Relaxed structures: Lu3AlO

Superlattices of Lu3AlO and Lu3AlC were built with (001) interfaces. Each has n planes of O and then n of C, and n was varied. Indices refer to the conventional cell of the ordered crystal (Pm-3m). Each stands free: its atoms and lattice relaxed, so the two kinds of layer share one in-plane lattice. The two pure crystals are given unstrained, in the same structure.

Lu3AlO (Pm-3m), relaxed in r2SCAN (VASP):
{"group": "Pm-3m", "cell": {"a": 4.586}, "sites": [["Al", "1a", 0, 0, 0], ["Lu", "3c", 0, 0.5, 0.5], ["O", "1b", 0.5, 0.5, 0.5]]}

Lu6Al2CO (P4/mmm), 1 + 1 superlattice, relaxed in PBEsol (VASP):
{"group": "P4/mmm", "cell": {"a": 4.618, "c": 9.231}, "sites": [["Al", "2g", 0, 0, 0.2557], ["C", "1c", 0.5, 0.5, 0], ["Lu", "2e", 0, 0.5, 0.5], ["Lu", "2f", 0, 0.5, 0], ["Lu", "2h", 0.5, 0.5, 0.2491], ["O", "1d", 0.5, 0.5, 0.5]]}

Lu6Al2CO (P4/mmm), 2 + 2 superlattice, relaxed in r2SCAN (VASP):
{"group": "P4/mmm", "cell": {"a": 4.667, "c": 18.565}, "sites": [["Al", "1a", 0, 0, 0], ["Al", "1b", 0, 0, 0.5], ["Al", "2g", 0, 0, 0.2563], ["C", "2h", 0.5, 0.5, 0.1285], ["Lu", "1c", 0.5, 0.5, 0], ["Lu", "1d", 0.5, 0.5, 0.5], ["Lu", "2h", 0.5, 0.5, 0.2524], ["Lu", "4i", 0, 0.5, 0.1264], ["Lu", "4i", 0, 0.5, 0.3781], ["O", "2h", 0.5, 0.5, 0.3772]]}

Lu6Al2CO (P4/mmm), 2 + 2 superlattice, relaxed in PBEsol (VASP):
{"group": "P4/mmm", "cell": {"a": 4.625, "c": 18.429}, "sites": [["Al", "1a", 0, 0, 0], ["Al", "1b", 0, 0, 0.5], ["Al", "2g", 0, 0, 0.2557], ["C", "2h", 0.5, 0.5, 0.1283], ["Lu", "1c", 0.5, 0.5, 0], ["Lu", "1d", 0.5, 0.5, 0.5], ["Lu", "2h", 0.5, 0.5, 0.2524], ["Lu", "4i", 0, 0.5, 0.1263], ["Lu", "4i", 0, 0.5, 0.3778], ["O", "2h", 0.5, 0.5, 0.377]]}

Lu3AlC (Pm-3m), relaxed in r2SCAN (VASP):
{"group": "Pm-3m", "cell": {"a": 4.729}, "sites": [["Al", "1a", 0, 0, 0], ["C", "1b", 0.5, 0.5, 0.5], ["Lu", "3c", 0, 0.5, 0.5]]}
